Relaxed structures from a DFT study of an adlayer of NH2 on Si-terminated NbSi2(10-12)

They can include metastable forms and reference structures, such as a clean host or a free molecule. Learned potentials proposed many of the starting structures, and made any amorphous part.

A slab (H24N12Nb27Si60), relaxed in rev-vdW-DF2 with the first 45 atoms held:
123
Lattice="14.3393 0 0 -4.658 10.7008 0 0 0 25" pbc="T T F"
Si 10.837 1.617 6
Si 6.56 2.243 6.037
Si -0.275 5.184 6
Si 9.787 5.81 6.037
Si 2.952 8.751 6
Si -1.325 9.377 6.037
Si 13.782 0.504 6.487
Si 2.67 4.071 6.487
Si 5.897 7.638 6.487
Nb 8.364 0.541 6.881
Si 4.105 1.081 6.863
Nb 11.592 4.108 6.881
Si 7.332 4.648 6.863
Nb 0.479 7.674 6.881
Si 10.559 8.215 6.863
Nb 0.284 2.986 7.313
Nb 3.511 6.553 7.313
Nb 6.738 10.12 7.313
Nb 1.702 0.082 7.744
Nb 4.929 3.648 7.744
Nb 8.156 7.215 7.744
Si 9.119 3.031 7.763
Si -1.993 6.598 7.763
Si 1.234 10.165 7.763
Si 12.238 1.901 8.138
Si 1.126 5.468 8.138
Si 4.353 9.035 8.138
Si 6.803 2.023 8.588
Si 2.526 2.649 8.626
Si 10.03 5.59 8.588
Si 5.753 6.216 8.626
Si -1.082 9.157 8.588
Si 8.981 9.783 8.626
Si 9.748 0.911 9.076
Si -1.364 4.478 9.076
Si 1.863 8.045 9.076
Nb 4.331 0.947 9.47
Si 0.071 1.487 9.451
Nb 7.558 4.514 9.47
Si 3.298 5.054 9.451
Nb 10.785 8.081 9.47
Si 6.525 8.621 9.451
Nb 10.589 3.393 9.901
Nb -0.523 6.96 9.901
Nb 2.704 10.526 9.901
Nb 12.014 0.487 10.307
Nb 0.904 4.079 10.303
Si 8.311 7.006 10.327
Nb 4.119 7.62 10.296
Si -2.765 10.565 10.342
Si 5.068 3.446 10.351
Si 8.209 2.297 10.707
Si 11.424 5.857 10.703
Si 0.302 9.419 10.721
Si 2.751 2.421 11.217
Si 12.832 3.039 11.248
Si 5.947 6.001 11.236
Si 1.718 6.661 11.199
Si 4.948 10.238 11.168
Si 9.197 9.569 11.251
Si 5.718 1.372 11.721
Si 8.948 4.916 11.733
Si -2.159 8.483 11.727
Nb 0.297 1.353 11.971
Nb 3.447 4.973 12.022
Nb 6.742 8.569 12.009
Si 10.429 1.898 12.102
Si -0.742 5.399 12.087
Si 2.465 9.043 12.067
Nb 9.802 7.359 12.431
Nb 3.385 0.232 12.488
Nb 6.572 3.81 12.46
Nb 7.976 0.835 12.848
Si 1.113 3.643 12.858
Nb 11.214 4.383 12.883
Si 4.439 7.816 12.86
Nb 0.078 7.953 12.918
Si 12.068 0.352 12.964
Si 4.202 2.792 13.187
Si 7.46 6.391 13.166
Si -3.622 9.928 13.198
Si 8.884 3.14 13.478
Si -2.294 6.709 13.471
Si 1.211 5.719 13.715
Si 1.028 10.339 13.69
N 4.015 6.355 13.837
Si 5.252 10.003 13.877
H 4.823 5.808 14.133
Si -0.797 1.851 14.157
N 3.404 1.661 14.391
N 9.844 8.794 14.351
N 6.837 5.222 14.455
N 12.543 3.322 14.565
H 3.367 6.411 14.638
H 8.873 9.062 14.563
H 2.449 1.92 14.666
N 9.735 4.139 14.745
N -1.368 7.613 14.739
N 6.572 0.79 14.777
H 6.315 1.778 14.837
N 1.265 8.85 14.758
H -1.158 4.072 14.868
H 9.493 5.127 14.884
H 2.239 8.577 14.929
H 7.565 4.79 15.028
H -1.7 8.547 15.005
H 6.132 5.563 15.116
H 3.938 1.367 15.21
H 10.307 8.452 15.196
H 11.93 3.125 15.365
N 1.596 5.73 15.454
H -1.012 7.095 15.545
H 10.016 3.711 15.631
H 0.741 8.831 15.639
N 5.433 9.461 15.562
H 6.954 0.44 15.656
H 0.339 0.569 15.831
N -0.206 1.428 15.761
H 6.211 8.845 15.803
H 1.715 4.858 15.969
H 1.318 6.498 16.062
H 5.285 10.152 16.299
H 13.518 1.515 16.57

A slab (H30N15Nb27Si60), relaxed in rev-vdW-DF2 with the first 45 atoms held:
132
Lattice="14.3393 0 0 -4.658 10.7008 0 0 0 25" pbc="T T F"
Si 10.837 1.617 6
Si 6.56 2.243 6.037
Si -0.275 5.184 6
Si 9.787 5.81 6.037
Si 2.952 8.751 6
Si -1.325 9.377 6.037
Si 13.782 0.504 6.487
Si 2.67 4.071 6.487
Si 5.897 7.638 6.487
Nb 8.364 0.541 6.881
Si 4.105 1.081 6.863
Nb 11.592 4.108 6.881
Si 7.332 4.648 6.863
Nb 0.479 7.674 6.881
Si 10.559 8.215 6.863
Nb 0.284 2.986 7.313
Nb 3.511 6.553 7.313
Nb 6.738 10.12 7.313
Nb 1.702 0.082 7.744
Nb 4.929 3.648 7.744
Nb 8.156 7.215 7.744
Si 9.119 3.031 7.763
Si -1.993 6.598 7.763
Si 1.234 10.165 7.763
Si 12.238 1.901 8.138
Si 1.126 5.468 8.138
Si 4.353 9.035 8.138
Si 6.803 2.023 8.588
Si 2.526 2.649 8.626
Si 10.03 5.59 8.588
Si 5.753 6.216 8.626
Si -1.082 9.157 8.588
Si 8.981 9.783 8.626
Si 9.748 0.911 9.076
Si -1.364 4.478 9.076
Si 1.863 8.045 9.076
Nb 4.331 0.947 9.47
Si 0.071 1.487 9.451
Nb 7.558 4.514 9.47
Si 3.298 5.054 9.451
Nb 10.785 8.081 9.47
Si 6.525 8.621 9.451
Nb 10.589 3.393 9.901
Nb -0.523 6.96 9.901
Nb 2.704 10.526 9.901
Nb 12.002 0.486 10.317
Nb 0.9 4.053 10.276
Nb 4.117 7.607 10.285
Si 5.086 3.446 10.352
Si 8.334 7.003 10.365
Si -2.785 10.591 10.354
Si 8.217 2.297 10.693
Si 11.425 5.848 10.681
Si 0.302 9.419 10.704
Si 4.952 10.217 11.131
Si 2.761 2.404 11.223
Si 1.741 6.65 11.192
Si 12.809 3.035 11.28
Si 5.932 5.977 11.261
Si 9.215 9.53 11.258
Si 8.939 4.876 11.693
Si -2.187 8.545 11.706
Si 5.658 1.375 11.784
Nb 0.247 1.355 12.032
Nb 3.481 4.925 12.048
Si -0.698 5.332 12.042
Nb 6.741 8.552 11.982
Si 2.457 9.036 12.027
Si 10.395 1.892 12.086
Nb 6.647 3.742 12.424
Nb 3.365 0.21 12.532
Nb 9.795 7.269 12.585
Nb 7.968 0.805 12.781
Si 1.172 3.618 12.809
Si 4.417 7.748 12.811
Nb 11.186 4.513 12.861
Nb 0.113 7.974 12.89
Si 12.103 0.236 12.95
Si 7.363 6.348 13.253
Si -2.131 6.786 13.294
Si -3.657 9.958 13.268
Si 4.288 2.864 13.361
Si 9.004 3.04 13.669
Si 1.193 5.7 13.665
Si 1.054 10.29 13.689
Si 5.176 9.877 13.768
N 4.083 6.333 13.896
Si -0.75 2.159 14.296
N 3.382 1.665 14.392
N 10.049 5.788 14.396
H 4.972 6.173 14.415
N 9.794 8.799 14.376
N 5.582 3.555 14.525
H 8.807 9.032 14.55
H 2.43 1.974 14.627
N 12.583 3.655 14.639
H 3.35 6.448 14.605
N 12.114 1.045 14.711
N -1.334 7.534 14.72
N 1.317 8.758 14.733
N 6.723 0.65 14.788
H 9.159 5.454 14.785
H -1.138 4.442 14.867
H 5.263 4.448 14.904
H 2.298 8.487 14.862
H 11.209 1.488 14.957
N 6.871 6.262 15.008
H 6.366 1.55 15.09
H -1.668 8.437 15.071
H 3.847 1.344 15.243
H 10.549 6.212 15.186
H 10.239 8.464 15.233
H 6.152 3.129 15.264
H 12.282 0.312 15.413
N 9.361 2.902 15.436
N 1.236 5.596 15.436
H -0.904 6.951 15.443
H 11.98 3.5 15.458
H 7.142 5.417 15.519
H 7.173 7.08 15.546
N 5.452 9.476 15.5
H 7.121 0.155 15.589
H 0.816 8.709 15.625
H 0.82 1.206 15.828
N 0.26 2.059 15.762
H 5.561 8.497 15.77
H 9.641 3.747 15.94
H 1.48 4.713 15.89
H 8.696 2.372 16.003
H 1.41 6.402 16.034
H 4.9 9.973 16.201
H -0.202 2.216 16.662

A slab (H30N15Nb27Si60), relaxed in rev-vdW-DF2 with the first 45 atoms held:
132
Lattice="14.3393 0 0 -4.658 10.7008 0 0 0 25" pbc="T T F"
Si 10.837 1.617 6
Si 6.56 2.243 6.037
Si -0.275 5.184 6
Si 9.787 5.81 6.037
Si 2.952 8.751 6
Si -1.325 9.377 6.037
Si 13.782 0.504 6.487
Si 2.67 4.071 6.487
Si 5.897 7.638 6.487
Nb 8.364 0.541 6.881
Si 4.105 1.081 6.863
Nb 11.592 4.108 6.881
Si 7.332 4.648 6.863
Nb 0.479 7.674 6.881
Si 10.559 8.215 6.863
Nb 0.284 2.986 7.313
Nb 3.511 6.553 7.313
Nb 6.738 10.12 7.313
Nb 1.702 0.082 7.744
Nb 4.929 3.648 7.744
Nb 8.156 7.215 7.744
Si 9.119 3.031 7.763
Si -1.993 6.598 7.763
Si 1.234 10.165 7.763
Si 12.238 1.901 8.138
Si 1.126 5.468 8.138
Si 4.353 9.035 8.138
Si 6.803 2.023 8.588
Si 2.526 2.649 8.626
Si 10.03 5.59 8.588
Si 5.753 6.216 8.626
Si -1.082 9.157 8.588
Si 8.981 9.783 8.626
Si 9.748 0.911 9.076
Si -1.364 4.478 9.076
Si 1.863 8.045 9.076
Nb 4.331 0.947 9.47
Si 0.071 1.487 9.451
Nb 7.558 4.514 9.47
Si 3.298 5.054 9.451
Nb 10.785 8.081 9.47
Si 6.525 8.621 9.451
Nb 10.589 3.393 9.901
Nb -0.523 6.96 9.901
Nb 2.704 10.526 9.901
Nb 12.001 0.494 10.322
Si 5.087 3.456 10.343
Nb 0.9 4.057 10.267
Nb 4.124 7.595 10.291
Si -2.801 10.584 10.335
Si 8.339 6.995 10.366
Si 8.225 2.299 10.685
Si 11.444 5.848 10.688
Si 0.307 9.426 10.682
Si 4.956 10.21 11.123
Si 2.75 2.419 11.218
Si 5.948 5.956 11.248
Si 1.722 6.637 11.247
Si 9.201 9.518 11.243
Si 12.818 3.062 11.274
Si 8.948 4.869 11.69
Si -2.207 8.532 11.705
Si 5.649 1.375 11.767
Nb 0.235 1.35 12.024
Nb 6.744 8.538 11.991
Si 2.497 9.002 12.027
Si 10.399 1.887 12.074
Nb 3.479 4.921 12.091
Si -0.614 5.363 12.139
Nb 6.651 3.72 12.415
Nb 3.311 0.212 12.494
Nb 9.807 7.26 12.592
Nb 7.969 0.797 12.762
Si 1.138 3.659 12.77
Si 4.476 7.661 12.819
Si 12.124 0.198 12.938
Nb 11.195 4.519 12.865
Nb 0.122 8.011 12.865
Si 7.386 6.325 13.25
Si -3.702 9.944 13.237
Si -2.119 6.809 13.33
Si 4.284 2.829 13.363
Si 1.003 10.329 13.463
Si 9.014 3.016 13.669
Si 5.115 9.834 13.736
Si 1.303 5.752 13.835
N 4.213 6.228 13.911
Si -0.804 2.165 14.26
H 2.489 7.976 14.328
N 3.323 1.637 14.365
N 10.055 5.78 14.402
H 5.127 6.013 14.358
N 9.803 8.789 14.384
N 5.632 3.348 14.523
N 1.637 7.438 14.526
H 2.37 1.964 14.564
N 12.518 3.64 14.636
H 8.814 8.999 14.574
N 12.083 1.018 14.692
H 3.561 6.404 14.68
N -1.302 7.57 14.745
N 6.751 0.267 14.787
H 9.165 5.446 14.791
H 11.168 1.439 14.944
H -1.227 4.424 14.936
N 6.936 6.153 15.007
H 6.247 2.725 15.05
H 5.414 4.164 15.099
H -1.643 8.451 15.137
H 3.754 1.317 15.236
H 10.553 6.202 15.195
H 10.275 8.465 15.232
H 2.631 10.261 15.3
H 12.317 0.319 15.407
N 9.378 2.874 15.441
H 11.879 3.435 15.417
H 6.376 0.936 15.463
N 0.821 5.193 15.479
H 7.222 5.29 15.479
H -0.898 6.946 15.453
H 1.304 7.657 15.468
N 5.123 9.455 15.486
H 0.791 4.174 15.618
H 7.187 6.955 15.593
N 0.188 2.053 15.745
H 0.805 1.239 15.782
H 9.648 3.724 15.944
H 5.598 8.634 15.865
H 8.694 2.358 16
H 5.094 10.213 16.168
H 1.329 5.605 16.265
H -0.298 2.136 16.642

A slab (H30N15Nb27Si60), relaxed in rev-vdW-DF2 with the first 45 atoms held:
132
Lattice="14.3393 0 0 -4.658 10.7008 0 0 0 25" pbc="T T F"
Si 10.837 1.617 6
Si 6.56 2.243 6.037
Si -0.275 5.184 6
Si 9.787 5.81 6.037
Si 2.952 8.751 6
Si -1.325 9.377 6.037
Si 13.782 0.504 6.487
Si 2.67 4.071 6.487
Si 5.897 7.638 6.487
Nb 8.364 0.541 6.881
Si 4.105 1.081 6.863
Nb 11.592 4.108 6.881
Si 7.332 4.648 6.863
Nb 0.479 7.674 6.881
Si 10.559 8.215 6.863
Nb 0.284 2.986 7.313
Nb 3.511 6.553 7.313
Nb 6.738 10.12 7.313
Nb 1.702 0.082 7.744
Nb 4.929 3.648 7.744
Nb 8.156 7.215 7.744
Si 9.119 3.031 7.763
Si -1.993 6.598 7.763
Si 1.234 10.165 7.763
Si 12.238 1.901 8.138
Si 1.126 5.468 8.138
Si 4.353 9.035 8.138
Si 6.803 2.023 8.588
Si 2.526 2.649 8.626
Si 10.03 5.59 8.588
Si 5.753 6.216 8.626
Si -1.082 9.157 8.588
Si 8.981 9.783 8.626
Si 9.748 0.911 9.076
Si -1.364 4.478 9.076
Si 1.863 8.045 9.076
Nb 4.331 0.947 9.47
Si 0.071 1.487 9.451
Nb 7.558 4.514 9.47
Si 3.298 5.054 9.451
Nb 10.785 8.081 9.47
Si 6.525 8.621 9.451
Nb 10.589 3.393 9.901
Nb -0.523 6.96 9.901
Nb 2.704 10.526 9.901
Nb 11.99 0.495 10.313
Si 5.072 3.447 10.346
Nb 0.898 4.055 10.298
Nb 4.127 7.611 10.26
Si -2.795 10.594 10.339
Si 8.34 7.003 10.371
Si 8.234 2.296 10.684
Si 11.441 5.848 10.691
Si 0.319 9.412 10.705
Si 4.957 10.172 11.108
Si 2.679 2.408 11.227
Si 12.801 3.048 11.272
Si 5.919 5.962 11.28
Si 1.734 6.584 11.287
Si 9.204 9.528 11.254
Si 5.748 1.285 11.672
Si 8.911 4.88 11.674
Si -2.246 8.555 11.786
Si 10.374 1.855 12.047
Nb 6.742 8.512 11.979
Nb 0.236 1.354 12.055
Nb 3.533 4.904 12.117
Si -0.649 5.397 12.091
Si 2.551 8.98 12.064
Nb 6.642 3.694 12.408
Nb 3.381 0.212 12.479
Nb 9.789 7.233 12.597
Nb 7.995 0.77 12.752
Nb 11.139 4.513 12.85
Si 4.401 7.392 12.814
Si 12.172 0.142 12.904
Si 1.036 3.821 12.881
Nb 0.128 7.988 12.87
Si 4.367 2.628 13.184
Si 7.25 6.298 13.313
Si -2.094 6.755 13.341
Si -3.62 10.104 13.457
Si 1.043 10.283 13.514
Si 9.015 3.002 13.666
Si 4.961 9.604 13.675
Si -0.865 2.143 14.274
H 2.487 7.546 14.268
N 5.632 3.212 14.443
N 9.986 5.766 14.394
N 9.806 8.794 14.352
H 8.799 8.995 14.433
Si 1.658 5.364 14.494
N 1.564 7.145 14.516
N 11.999 0.974 14.636
N 12.427 3.613 14.613
N -2.279 10.559 14.639
N 3.398 5.056 14.681
N 6.829 0.249 14.79
H 9.094 5.423 14.772
N -1.281 7.432 14.806
H 11.072 1.386 14.852
H 5.459 4.082 14.948
H -1.318 4.384 14.942
H 2.371 0.796 15.037
H 6.235 2.605 14.998
H 4.04 5.785 15.014
N 6.753 6.173 15.051
H 3.581 4.175 15.168
H 10.486 6.167 15.197
H -1.621 9.97 15.155
H 10.169 8.479 15.257
H 2.742 10.246 15.279
H 12.217 0.284 15.364
N 9.364 2.83 15.438
H 11.77 3.399 15.376
H -0.835 6.725 15.41
H 1.277 7.535 15.42
H -1.777 8.111 15.386
H 6.429 0.881 15.488
N 4.9 9.347 15.453
H 7.102 5.36 15.567
H 6.94 7.014 15.604
N -0.011 2.036 15.848
H 0.673 1.282 15.924
N 0.71 5.029 15.942
H 5.247 8.475 15.857
H 8.68 2.291 15.975
H 9.599 3.681 15.956
H 0.544 4.021 16.099
H 5.119 10.141 16.057
H -0.615 2.001 16.675
H 1.046 5.452 16.813

A slab (H30N15Nb27Si60), relaxed in rev-vdW-DF2 with the first 45 atoms held:
132
Lattice="14.3393 0 0 -4.658 10.7008 0 0 0 25" pbc="T T F"
Si 10.837 1.617 6
Si 6.56 2.243 6.037
Si -0.275 5.184 6
Si 9.787 5.81 6.037
Si 2.952 8.751 6
Si -1.325 9.377 6.037
Si 13.782 0.504 6.487
Si 2.67 4.071 6.487
Si 5.897 7.638 6.487
Nb 8.364 0.541 6.881
Si 4.105 1.081 6.863
Nb 11.592 4.108 6.881
Si 7.332 4.648 6.863
Nb 0.479 7.674 6.881
Si 10.559 8.215 6.863
Nb 0.284 2.986 7.313
Nb 3.511 6.553 7.313
Nb 6.738 10.12 7.313
Nb 1.702 0.082 7.744
Nb 4.929 3.648 7.744
Nb 8.156 7.215 7.744
Si 9.119 3.031 7.763
Si -1.993 6.598 7.763
Si 1.234 10.165 7.763
Si 12.238 1.901 8.138
Si 1.126 5.468 8.138
Si 4.353 9.035 8.138
Si 6.803 2.023 8.588
Si 2.526 2.649 8.626
Si 10.03 5.59 8.588
Si 5.753 6.216 8.626
Si -1.082 9.157 8.588
Si 8.981 9.783 8.626
Si 9.748 0.911 9.076
Si -1.364 4.478 9.076
Si 1.863 8.045 9.076
Nb 4.331 0.947 9.47
Si 0.071 1.487 9.451
Nb 7.558 4.514 9.47
Si 3.298 5.054 9.451
Nb 10.785 8.081 9.47
Si 6.525 8.621 9.451
Nb 10.589 3.393 9.901
Nb -0.523 6.96 9.901
Nb 2.704 10.526 9.901
Nb 11.995 0.478 10.275
Si 5.073 3.444 10.327
Nb 0.897 4.065 10.285
Si 8.309 7.004 10.324
Nb 4.112 7.622 10.288
Si -2.772 10.581 10.381
Si 8.213 2.284 10.695
Si 11.429 5.851 10.693
Si 0.284 9.42 10.738
Si 2.765 2.409 11.25
Si 12.83 3.022 11.248
Si 5.935 6.009 11.246
Si 1.729 6.647 11.19
Si 9.187 9.546 11.175
Si 4.954 10.244 11.151
Si 8.974 4.888 11.725
Si 5.641 1.371 11.787
Si -2.177 8.51 11.757
Nb 0.267 1.319 12.014
Nb 3.496 4.957 12.034
Nb 6.752 8.563 11.96
Si 2.442 9.037 12.037
Si 10.429 1.882 12.15
Si -0.737 5.393 12.053
Nb 6.61 3.783 12.372
Nb 9.801 7.355 12.418
Nb 3.362 0.217 12.624
Nb 7.966 0.815 12.835
Si 1.131 3.621 12.799
Si 4.434 7.831 12.818
Nb 11.213 4.37 12.873
Nb 0.083 7.896 12.922
Si 12.083 0.273 12.955
Si 7.44 6.346 13.208
Si -3.836 9.857 13.329
Si 4.355 3.007 13.393
Si 8.844 3.145 13.503
Si -2.291 6.673 13.458
Si 1.297 5.69 13.67
Si 1.033 10.285 13.703
Si 5.246 9.95 13.796
N 4.138 6.388 13.871
Si -0.562 2.042 14.306
N 3.502 1.775 14.37
H 5.038 6.212 14.354
N 9.487 8.701 14.351
H 8.465 8.78 14.364
N -2.475 10.103 14.498
H 2.535 2.017 14.617
N 12.678 3.495 14.566
N 5.642 3.664 14.557
H 3.425 6.472 14.606
N 9.778 4.106 14.745
H -1.031 4.302 14.665
N 1.28 8.768 14.743
N 6.687 0.652 14.803
N 12.472 0.809 14.828
N -1.235 7.262 14.825
H 5.425 4.583 14.944
H 2.257 8.488 14.881
H -1.939 9.366 14.944
H 6.378 1.586 15.047
H 9.39 5.017 15.004
N 7.054 6.264 14.988
H 1.939 0.132 15.181
H 3.975 1.405 15.198
H 6.211 3.188 15.265
H -0.721 6.515 15.307
H 9.864 8.404 15.254
H 8.21 10.674 15.275
H 11.625 1.051 15.362
H 12.196 3.422 15.473
H 7.324 5.413 15.489
N 1.533 5.636 15.451
H 7.358 7.076 15.531
N 5.533 9.527 15.53
H 7.101 0.202 15.62
H 10.089 3.612 15.585
H -1.661 7.847 15.551
H 0.769 8.712 15.629
N 0.48 1.984 15.778
H 5.714 8.545 15.755
H 2.103 4.902 15.875
H 0.949 2.874 15.967
H 1.589 6.494 16.002
H 4.861 9.904 16.201
H -0.012 1.721 16.637

A slab (H36N18Nb27Si60), relaxed in rev-vdW-DF2 with the first 45 atoms held:
141
Lattice="14.3393 0 0 -4.658 10.7008 0 0 0 25" pbc="T T F"
Si 10.837 1.617 6
Si 6.56 2.243 6.037
Si -0.275 5.184 6
Si 9.787 5.81 6.037
Si 2.952 8.751 6
Si -1.325 9.377 6.037
Si 13.782 0.504 6.487
Si 2.67 4.071 6.487
Si 5.897 7.638 6.487
Nb 8.364 0.541 6.881
Si 4.105 1.081 6.863
Nb 11.592 4.108 6.881
Si 7.332 4.648 6.863
Nb 0.479 7.674 6.881
Si 10.559 8.215 6.863
Nb 0.284 2.986 7.313
Nb 3.511 6.553 7.313
Nb 6.738 10.12 7.313
Nb 1.702 0.082 7.744
Nb 4.929 3.648 7.744
Nb 8.156 7.215 7.744
Si 9.119 3.031 7.763
Si -1.993 6.598 7.763
Si 1.234 10.165 7.763
Si 12.238 1.901 8.138
Si 1.126 5.468 8.138
Si 4.353 9.035 8.138
Si 6.803 2.023 8.588
Si 2.526 2.649 8.626
Si 10.03 5.59 8.588
Si 5.753 6.216 8.626
Si -1.082 9.157 8.588
Si 8.981 9.783 8.626
Si 9.748 0.911 9.076
Si -1.364 4.478 9.076
Si 1.863 8.045 9.076
Nb 4.331 0.947 9.47
Si 0.071 1.487 9.451
Nb 7.558 4.514 9.47
Si 3.298 5.054 9.451
Nb 10.785 8.081 9.47
Si 6.525 8.621 9.451
Nb 10.589 3.393 9.901
Nb -0.523 6.96 9.901
Nb 2.704 10.526 9.901
Si 5.067 3.431 10.324
Si 8.284 6.984 10.309
Nb 4.102 7.652 10.334
Si -2.77 10.55 10.336
Nb 11.998 0.497 10.352
Nb 0.892 4.064 10.353
Si 8.193 2.294 10.706
Si 11.395 5.861 10.7
Si 0.307 9.406 10.706
Si 9.278 9.587 10.977
Si 2.748 2.395 11.172
Si 12.857 3.08 11.209
Si 5.919 6.002 11.177
Si 1.747 6.705 11.247
Si 4.973 10.214 11.268
Si 5.721 1.302 11.755
Si 8.934 4.883 11.83
Si -2.207 8.415 11.788
Nb 6.774 8.492 11.914
Nb 3.513 4.97 11.971
Si -0.817 5.513 12.03
Nb 0.27 1.359 12.058
Si 10.381 1.896 12.069
Si 2.472 9.037 12.144
Nb 3.371 0.19 12.415
Nb 6.58 3.769 12.371
Nb 9.684 7.448 12.448
Nb 7.99 0.863 12.857
Si 1.416 3.801 12.884
Nb 11.268 4.397 12.859
Nb 0.056 7.963 12.894
Si 8.287 10.207 13.003
Si 4.556 7.943 13.146
Si 4.236 2.841 13.202
Si 7.372 6.36 13.183
Si -3.62 9.889 13.349
Si 12.49 2.06 13.585
Si 8.673 3.157 13.714
Si 1.249 5.862 13.753
N 4.196 6.246 13.788
Si -2.632 6.677 13.774
Si 0.758 10.334 13.89
H 10.217 0.244 14.02
N 1.156 2.375 13.988
H 5.053 5.713 13.985
H -0.653 4.207 14.192
H 1.973 1.817 14.252
N -1.51 3.673 14.403
N 9.358 0.113 14.581
H 3.591 6.203 14.623
N 3.838 0.148 14.712
N 6.572 0.756 14.7
N 7.191 3.694 14.662
N 10.181 7.107 14.717
N -1.376 7.526 14.732
H 0.52 2.514 14.778
N 10.007 3.808 14.755
N 1.07 8.82 14.815
H 6.043 1.585 14.99
N 7.338 6.355 15.019
H 2.063 8.637 14.962
N 4.184 2.892 15.05
H 9.638 6.355 15.14
N 11.964 1.464 15.238
H 10.534 3.047 15.222
H 7.312 4.591 15.163
H -1.808 8.315 15.235
Si 4.807 9.137 15.174
N -3.584 9.887 15.19
H 9.429 0.804 15.337
H 3.938 1.024 15.251
H 6.85 2.983 15.309
H 7.773 7.228 15.323
H 10.236 7.911 15.35
H -1.319 10.145 15.256
H 11.678 0.496 15.402
H 3.244 3.079 15.415
H 4.767 3.679 15.355
H 12.542 3.83 15.373
H 6.387 6.382 15.402
H -0.908 6.923 15.416
H 7.167 9.087 15.389
H 6.974 0.313 15.535
H 9.7 4.479 15.466
N 1.74 5.89 15.485
H 1.455 0.064 15.557
H 9.805 9.822 15.572
H 0.586 8.75 15.716
H 12.677 1.673 15.945
H 1.83 5.015 16.004
N 6.359 9.157 16.019
H 1.377 6.625 16.093
N 3.658 9.012 16.511
H 3.274 8.082 16.682
H 6.477 8.522 16.808
H 3.96 9.409 17.406

A slab (H36N18Nb27Si60), relaxed in rev-vdW-DF2 with the first 45 atoms held:
141
Lattice="14.3393 0 0 -4.658 10.7008 0 0 0 25" pbc="T T F"
Si 10.837 1.617 6
Si 6.56 2.243 6.037
Si -0.275 5.184 6
Si 9.787 5.81 6.037
Si 2.952 8.751 6
Si -1.325 9.377 6.037
Si 13.782 0.504 6.487
Si 2.67 4.071 6.487
Si 5.897 7.638 6.487
Nb 8.364 0.541 6.881
Si 4.105 1.081 6.863
Nb 11.592 4.108 6.881
Si 7.332 4.648 6.863
Nb 0.479 7.674 6.881
Si 10.559 8.215 6.863
Nb 0.284 2.986 7.313
Nb 3.511 6.553 7.313
Nb 6.738 10.12 7.313
Nb 1.702 0.082 7.744
Nb 4.929 3.648 7.744
Nb 8.156 7.215 7.744
Si 9.119 3.031 7.763
Si -1.993 6.598 7.763
Si 1.234 10.165 7.763
Si 12.238 1.901 8.138
Si 1.126 5.468 8.138
Si 4.353 9.035 8.138
Si 6.803 2.023 8.588
Si 2.526 2.649 8.626
Si 10.03 5.59 8.588
Si 5.753 6.216 8.626
Si -1.082 9.157 8.588
Si 8.981 9.783 8.626
Si 9.748 0.911 9.076
Si -1.364 4.478 9.076
Si 1.863 8.045 9.076
Nb 4.331 0.947 9.47
Si 0.071 1.487 9.451
Nb 7.558 4.514 9.47
Si 3.298 5.054 9.451
Nb 10.785 8.081 9.47
Si 6.525 8.621 9.451
Nb 10.589 3.393 9.901
Nb -0.523 6.96 9.901
Nb 2.704 10.526 9.901
Nb 11.989 0.497 10.297
Si 5.085 3.428 10.32
Si 8.276 6.998 10.291
Si -2.785 10.561 10.331
Nb 0.887 4.072 10.364
Nb 4.108 7.652 10.384
Si 8.201 2.271 10.7
Si 11.431 5.845 10.688
Si 0.306 9.415 10.733
Si 2.747 2.419 11.172
Si 6.012 6.01 11.173
Si 9.224 9.586 11.169
Si 12.866 3.131 11.271
Si 1.721 6.695 11.255
Si 4.928 10.204 11.315
Si -2.123 8.443 11.674
Si 5.734 1.286 11.761
Si 8.955 4.853 11.785
Nb 6.817 8.516 11.931
Nb 3.556 4.995 12.004
Si -0.828 5.557 12.045
Nb 0.297 1.363 12.088
Si 10.401 1.917 12.149
Nb 9.852 7.326 12.247
Si 2.409 9.03 12.198
Nb 3.348 0.213 12.4
Nb 6.584 3.783 12.354
Si 12.417 0.264 12.758
Nb 8.009 0.895 12.916
Si 1.412 3.829 12.895
Nb 11.246 4.463 12.911
Si 4.69 7.527 12.925
Nb 0.057 7.992 12.975
Si 4.254 2.821 13.175
Si 7.585 6.471 13.244
Si -3.715 9.716 13.275
Si 1.436 5.945 13.739
Si 12.607 2.409 13.784
Si 8.63 3.22 13.76
N 4.453 6.008 13.899
N 7.391 9.626 13.9
N 1.198 2.391 14.013
H 5.3 5.482 14.143
Si 4.057 9.326 14.146
Si 0.446 10.314 14.111
H 2.01 1.81 14.255
Si 11.132 6.798 14.301
H 8.231 9.226 14.338
H 10.235 0.636 14.379
H -0.593 4.585 14.368
N -1.447 4.04 14.564
H 6.614 9.67 14.562
N 9.379 0.194 14.727
N 6.413 0.714 14.699
N 7.142 3.808 14.682
H 3.806 6.053 14.701
N -1.543 7.441 14.67
N 3.552 0.258 14.79
H 0.609 2.551 14.835
N 9.983 3.818 14.782
H 5.961 1.621 14.874
N 4.19 2.939 15.02
N 7.352 6.54 15.078
N 0.744 8.844 15.085
N -3.853 9.843 15.059
H 7.245 4.718 15.174
H -0.988 6.753 15.2
H -1.854 10.375 15.195
H 3.702 1.12 15.334
H 6.762 3.115 15.331
H 10.493 3.067 15.274
H 4.733 3.758 15.307
H -1.659 8.252 15.293
N 12.198 1.73 15.435
H 3.237 3.104 15.363
H 9.778 4.575 15.442
H 6.404 6.822 15.356
H 7.982 7.266 15.428
H 1.718 8.769 15.426
H 0.525 0.026 15.488
H 12.191 0.713 15.522
H -1.748 4.169 15.536
N 1.994 5.94 15.474
H 6.775 0.386 15.604
H 10.243 9.033 15.637
H 9.18 0.547 15.668
N 3.512 8.795 15.77
H 2.044 5.031 15.941
H 3.433 7.781 15.893
H 0.113 8.723 15.883
N 10.567 6.752 16.005
H 1.505 6.599 16.083
H 12.72 2.11 16.229
H 9.625 6.435 16.235
H 3.973 9.201 16.585
H 11.202 6.57 16.785
